Relaxed structures from a DFT study of these cases:
- H2 adsorbed on hydroxylated monoclinic ZrO2(-111), with 4.5 bridging OH per nm², carrying the product of O-H* + RuCp2 → O-Ru(C5H5)* + CpH
- the reaction Ru(C5H5)* + H2 → RuH(C5H5)* + H* (with that H on an atom that held the fragment) on hydroxylated monoclinic ZrO2(-111), with 4.5 bridging OH per nm², carrying the product of O-H* + RuCp2 → O-Ru(C5H5)* + CpH
- the reaction Ru(C5H5)* + H2 → RuH* + CpH on hydroxylated monoclinic ZrO2(-111), with 4.5 bridging OH per nm², carrying the product of O-H* + RuCp2 → O-Ru(C5H5)* + CpH

They can include metastable forms and reference structures, such as a clean host or a free molecule. Learned potentials proposed many of the starting structures, and made any amorphous part.

A slab (C5H16O78RuZr36), relaxed in r2SCAN+rVV10 with the first 45 atoms held:
136
Lattice="11.9703 0 0 -4.9808 11.1149 0 0 0 27.5" pbc="T T F"
H 0.136 2.003 6.001
H 6.455 5.707 6.001
H 0.808 9.414 6
H 7.439 2.71 6.131
H 1.79 6.416 6.131
H -3.862 10.115 6.135
O -0.314 2.757 6.399
O 6.005 6.461 6.4
O 0.357 10.167 6.4
O 7.946 3.331 6.665
O 2.297 7.037 6.664
O -3.355 10.739 6.665
O 10.665 0.424 7.316
O 5.014 4.129 7.315
O -0.636 7.834 7.316
O 4.15 0.677 7.63
O 8.146 0.699 7.563
Zr 9.684 2.355 7.648
O -1.501 4.382 7.631
O 2.496 4.404 7.561
Zr 4.033 6.059 7.648
O -3.154 8.109 7.562
O 4.819 8.087 7.63
Zr -1.617 9.764 7.648
Zr 3.741 2.632 8.046
Zr -1.91 6.337 8.046
Zr 4.411 10.042 8.046
Zr 6.226 0.108 8.101
Zr 0.575 3.813 8.1
Zr 6.894 7.518 8.101
O 1.75 2.014 8.175
O 8.07 5.719 8.178
O 2.42 9.424 8.178
Zr 0.501 0.4 8.405
Zr 6.821 4.106 8.405
Zr 1.17 7.811 8.405
O 5.89 2.14 8.743
O 0.24 5.845 8.743
O 6.559 9.55 8.743
O -0.659 2.231 9.026
O 5.661 5.936 9.027
O 0.01 9.641 9.027
O 8.57 3.07 9.241
O 2.919 6.775 9.241
O -2.731 10.48 9.24
O 3.789 3.006 9.997
O -1.848 6.713 9.992
O 4.459 10.419 9.981
O 6.679 0.201 10.3
O 1.04 3.89 10.34
O 7.348 7.589 10.306
O 0.25 0.32 10.544
O 6.56 4.02 10.546
O 0.917 7.718 10.541
Zr 5.553 2.027 10.844
Zr 6.231 9.438 10.843
Zr -0.09 5.734 10.862
O 4.237 0.465 11.028
O -1.396 4.172 11.044
O 4.916 7.877 11.056
Zr 0.407 9.738 11.12
Zr -0.28 2.328 11.181
Zr 6.038 6.037 11.165
Zr 8.618 3.561 11.261
Zr 2.968 7.263 11.27
Zr -2.685 10.945 11.288
O 9.731 1.743 11.394
O 4.071 5.426 11.411
O -1.54 9.137 11.434
Zr 8.424 0.167 11.573
Zr 2.771 3.852 11.61
Zr -2.863 7.569 11.578
O 1.785 1.838 11.935
O 8.103 5.589 11.894
O 2.458 9.286 11.876
O 7.298 2.001 12.108
O 1.642 5.701 12.148
O -4.003 9.382 12.066
O 5.234 10.388 12.406
O 4.54 2.887 12.455
O -1.057 6.63 12.459
O 0.497 10.301 13.102
O -0.24 2.748 13.217
O 6.055 6.438 13.183
O 8.972 3.663 13.401
O 3.254 7.368 13.425
O -2.38 10.992 13.506
O 8.104 0.055 13.679
O 2.423 3.723 13.725
O -3.149 7.465 13.685
Zr 7.791 5.49 14.039
Zr 1.506 1.729 14.082
Zr 2.195 9.253 14.083
Zr 7.799 2.103 14.329
Zr 2.112 5.777 14.339
Zr 4.577 3.251 14.394
O 6.586 3.895 14.365
Zr -1.124 6.929 14.442
Zr -3.642 9.402 14.4
Zr 5.24 10.658 14.364
O 0.277 0.125 14.534
O 0.884 7.651 14.54
O 6.351 8.829 14.465
Zr -0.493 11.02 14.663
O 5.847 1.527 14.758
O 9.837 1.524 14.769
Zr -1.357 3.53 14.796
O 0.148 5.186 14.794
O 4.17 5.202 14.76
Zr 4.948 7.248 14.774
O -1.388 9.043 14.989
O -2.366 5.449 15.142
O 3.319 1.706 15.162
O 3.976 9.191 15.156
O 1.059 10.069 15.634
O 6.733 6.424 15.738
O 0.375 2.604 15.785
O 3.062 6.798 16.041
O 8.693 3.123 16.052
H 7.266 7.157 16.122
O -3.736 8.774 16.34
H 0.898 3.178 16.352
H 8.248 3.885 16.44
H 2.582 7.555 16.409
Ru 0.089 8.449 16.493
H -2.856 8.693 16.721
H 0.773 5.859 17.511
H -1.833 6.533 17.648
C 0.386 6.815 17.83
C -0.994 7.177 17.874
C 1.18 7.929 18.267
C -1.057 8.544 18.313
H 2.248 7.936 18.422
C 0.271 8.998 18.55
H -1.952 9.131 18.464
H 0.546 9.999 18.844

A slab (H12O78RuZr36), relaxed in r2SCAN+rVV10 with the first 45 atoms held:
127
Lattice="11.9703 0 0 -4.9808 11.1149 0 0 0 27.5" pbc="T T F"
H 0.136 2.003 6.001
H 6.455 5.707 6.001
H 0.808 9.414 6
H 7.439 2.71 6.131
H 1.79 6.416 6.131
H -3.862 10.115 6.135
O -0.314 2.757 6.399
O 6.005 6.461 6.4
O 0.357 10.167 6.4
O 7.946 3.331 6.665
O 2.297 7.037 6.664
O -3.355 10.739 6.665
O 10.665 0.424 7.316
O 5.014 4.129 7.315
O -0.636 7.834 7.316
O 4.15 0.677 7.63
O 8.146 0.699 7.563
Zr 9.684 2.355 7.648
O -1.501 4.382 7.631
O 2.496 4.404 7.561
Zr 4.033 6.059 7.648
O -3.154 8.109 7.562
O 4.819 8.087 7.63
Zr -1.617 9.764 7.648
Zr 3.741 2.632 8.046
Zr -1.91 6.337 8.046
Zr 4.411 10.042 8.046
Zr 6.226 0.108 8.101
Zr 0.575 3.813 8.1
Zr 6.894 7.518 8.101
O 1.75 2.014 8.175
O 8.07 5.719 8.178
O 2.42 9.424 8.178
Zr 0.501 0.4 8.405
Zr 6.821 4.106 8.405
Zr 1.17 7.811 8.405
O 5.89 2.14 8.743
O 0.24 5.845 8.743
O 6.559 9.55 8.743
O -0.659 2.231 9.026
O 5.661 5.936 9.027
O 0.01 9.641 9.027
O 8.57 3.07 9.241
O 2.919 6.775 9.241
O -2.731 10.48 9.24
O 3.782 2.986 10.001
O -1.85 6.707 9.987
O 4.46 10.424 9.975
O 6.67 0.201 10.306
O 1.044 3.88 10.342
O 7.343 7.588 10.306
O 0.255 0.324 10.543
O 6.556 4.018 10.54
O 0.914 7.719 10.542
Zr 5.552 2.033 10.844
Zr 6.23 9.441 10.842
Zr -0.085 5.727 10.851
O -1.391 4.168 11.037
O 4.25 0.458 11.086
O 4.916 7.877 11.059
Zr 0.403 9.738 11.144
Zr -0.276 2.324 11.189
Zr 6.035 6.034 11.164
Zr 8.62 3.567 11.254
Zr 2.966 7.255 11.259
Zr -2.681 10.932 11.298
O 9.736 1.749 11.395
O 4.063 5.423 11.394
O -1.544 9.128 11.424
Zr 8.426 0.179 11.562
Zr 2.769 3.854 11.617
Zr -2.878 7.569 11.569
O 8.099 5.581 11.88
O 2.462 9.289 11.863
O 1.799 1.817 11.961
O 7.3 2.009 12.103
O 1.636 5.705 12.147
O -3.997 9.397 12.054
O -1.08 6.609 12.437
O 5.223 10.399 12.385
O 4.555 2.915 12.454
O -0.224 2.764 13.22
O 6.041 6.399 13.181
O 0.451 10.183 13.175
O 8.978 3.662 13.395
O 3.273 7.359 13.413
O -2.331 10.954 13.595
O 8.096 0.054 13.662
O 2.434 3.744 13.72
O -3.184 7.444 13.654
Zr 7.8 5.494 14.031
Zr 2.234 9.211 14.033
Zr 1.522 1.723 14.097
Zr 7.824 2.113 14.319
Zr 5.24 10.655 14.342
Zr 4.579 3.298 14.392
O 6.6 3.904 14.392
Zr 2.112 5.794 14.362
Zr -1.09 6.87 14.399
O 6.331 8.814 14.364
Zr -3.674 9.381 14.429
O 0.268 0.126 14.467
O 0.885 7.664 14.511
Zr 4.546 0.011 14.719
O 9.842 1.523 14.743
O 5.855 1.565 14.741
Zr -1.343 3.515 14.808
O 0.174 5.182 14.829
O 4.16 5.227 14.798
Zr 4.96 7.254 14.774
O -2.345 5.427 15.124
O 3.999 9.184 15.136
O 3.334 1.766 15.169
O -1.659 8.73 15.166
O 6.744 6.449 15.728
O 1.307 10.173 15.689
O 0.382 2.581 15.783
O 8.721 3.11 16.049
O 3.04 6.839 16.056
H 7.237 7.189 16.146
Ru -0.133 9.095 16.274
H 0.886 3.097 16.419
O -4.015 8.97 16.394
H 8.283 3.869 16.451
H 2.616 7.603 16.463
H -3.258 8.989 16.987
H -0.872 10.108 17.253
